Relaxed structures: Zn0.625Cd0.375S0.5625Se0.4375/AlAs0.6875P0.3125 on Ge(110)

Each layer is strained to the substrate's lattice, and an alloy is one quasirandom cell.

A superlattice of the two layers (Al32As22Cd12P10S18Se14Zn20), relaxed in r2SCAN:
128
Lattice="7.9903 0 0 0 11.3 0 0 0 31.8576" pbc="T T T"
Zn 0.033 0.011 0.948
Zn 4.024 5.806 0.942
Cd 7.95 5.759 0.946
Zn 3.935 11.218 0.927
Se 2.099 4.214 0.957
S 1.985 9.837 0.994
Se 5.992 9.821 1.01
Se 5.891 4.113 1.081
Zn 2.029 8.416 2.93
Se 4.092 1.133 3.048
S 7.875 1.176 3.025
Cd 1.959 2.623 3.049
Zn 6.018 2.617 3.043
S 3.992 7.031 2.986
S 0.011 7.216 3.013
Zn 5.964 8.364 3.034
S 5.898 4.13 4.824
S 1.989 9.809 4.803
S 2.096 4.275 4.948
Zn 4.027 5.572 4.857
Zn 7.955 11.039 4.888
Cd 7.952 5.616 4.958
S 5.997 9.696 4.97
Zn 4.022 10.965 4.972
Cd 2.028 2.724 6.933
Cd 5.964 2.698 6.92
Zn 6.02 8.414 6.937
Se 0.014 1.043 6.981
Se 3.98 0.995 7.001
Se 4.114 6.886 6.968
S 7.903 7.098 6.987
Cd 2.018 8.481 6.974
Se 5.904 4.097 9.138
Se 2.072 4.247 9.052
Zn 4.033 5.673 9.127
Cd 7.929 5.743 9.094
Se 5.998 9.686 9.053
Zn 3.965 11.041 9.082
Zn 0.021 11.109 9.125
S 1.985 9.801 9.157
Zn 2.033 8.409 11.045
Se 4.096 1.125 11.081
S 7.874 1.159 11.059
Cd 1.954 2.622 11.107
Zn 6.025 2.611 11.077
S 3.993 7.036 11.052
S 0.014 7.214 11.128
Zn 5.965 8.36 11.128
S 5.901 4.133 12.847
Zn 4.028 5.543 12.885
S 1.989 9.798 12.91
Zn 7.953 11.021 12.928
S 2.097 4.264 13.019
Zn 4.031 10.95 13.019
Cd 7.953 5.603 13.069
S 6.008 9.673 13.082
Se 4.009 1.117 14.99
Se 7.982 1.145 14.957
Se 4.121 6.932 14.982
Cd 2.02 2.853 15.132
Cd 5.975 2.889 15.066
Cd 1.982 8.502 15.111
S 7.865 7.032 15.184
Zn 6.021 8.541 15.192
Al 4.01 5.753 17.127
Al 7.963 5.802 17.114
P 5.996 9.928 17.095
Al 4.056 11.278 17.117
Al 7.931 11.291 17.107
As 1.978 4.427 17.153
As 6.001 4.377 17.158
As 1.996 10.005 17.191
As 4.004 1.503 19.031
As 7.98 1.491 19.061
Al 1.994 2.927 19.072
Al 5.994 2.927 19.106
As 4.005 7.226 19.098
As 7.98 7.231 19.089
Al 5.996 8.664 19.106
Al 1.994 8.626 19.177
Al 3.996 0.05 21.027
Al 7.987 5.757 21.04
Al 7.989 0.068 21.092
As 2.001 4.341 21.074
As 5.991 4.348 21.089
Al 4.001 5.789 21.102
P 2 10.018 21.1
P 5.991 10.021 21.068
As 4.002 1.497 22.999
P 7.984 1.49 23.017
Al 1.955 2.871 23.03
Al 6.036 2.88 23.039
P 4.005 7.217 23.015
As 7.985 7.224 22.991
Al 2.042 8.591 23.004
Al 5.952 8.624 23.012
Al 3.998 5.808 24.947
Al 4.04 0.068 24.978
Al 7.949 0.094 24.952
As 2 4.36 24.974
As 5.993 4.358 24.998
Al 0.001 5.781 24.962
As 1.998 10.004 25.007
P 5.995 10.001 24.971
As 4.006 1.508 26.949
As 7.98 7.207 26.939
As 7.983 1.495 26.979
Al 2.001 2.92 26.955
Al 5.992 2.94 27.001
As 4.007 7.204 26.981
Al 1.994 8.617 27.031
Al 5.998 8.66 26.953
Al 3.995 0.048 28.908
As 2.001 4.342 28.948
Al 0.001 5.761 28.905
P 5.987 10.026 28.916
Al 0.003 0.067 28.996
As 5.991 4.342 29.016
Al 3.994 5.792 29.003
P 2.007 10.021 28.965
As 0.012 7.293 30.769
Al 5.938 8.556 30.782
P 0.013 1.448 30.943
As 3.985 1.422 30.908
Al 1.971 2.804 30.85
Al 6.023 2.776 30.909
P 3.99 7.207 30.912
Al 2.055 8.604 30.873
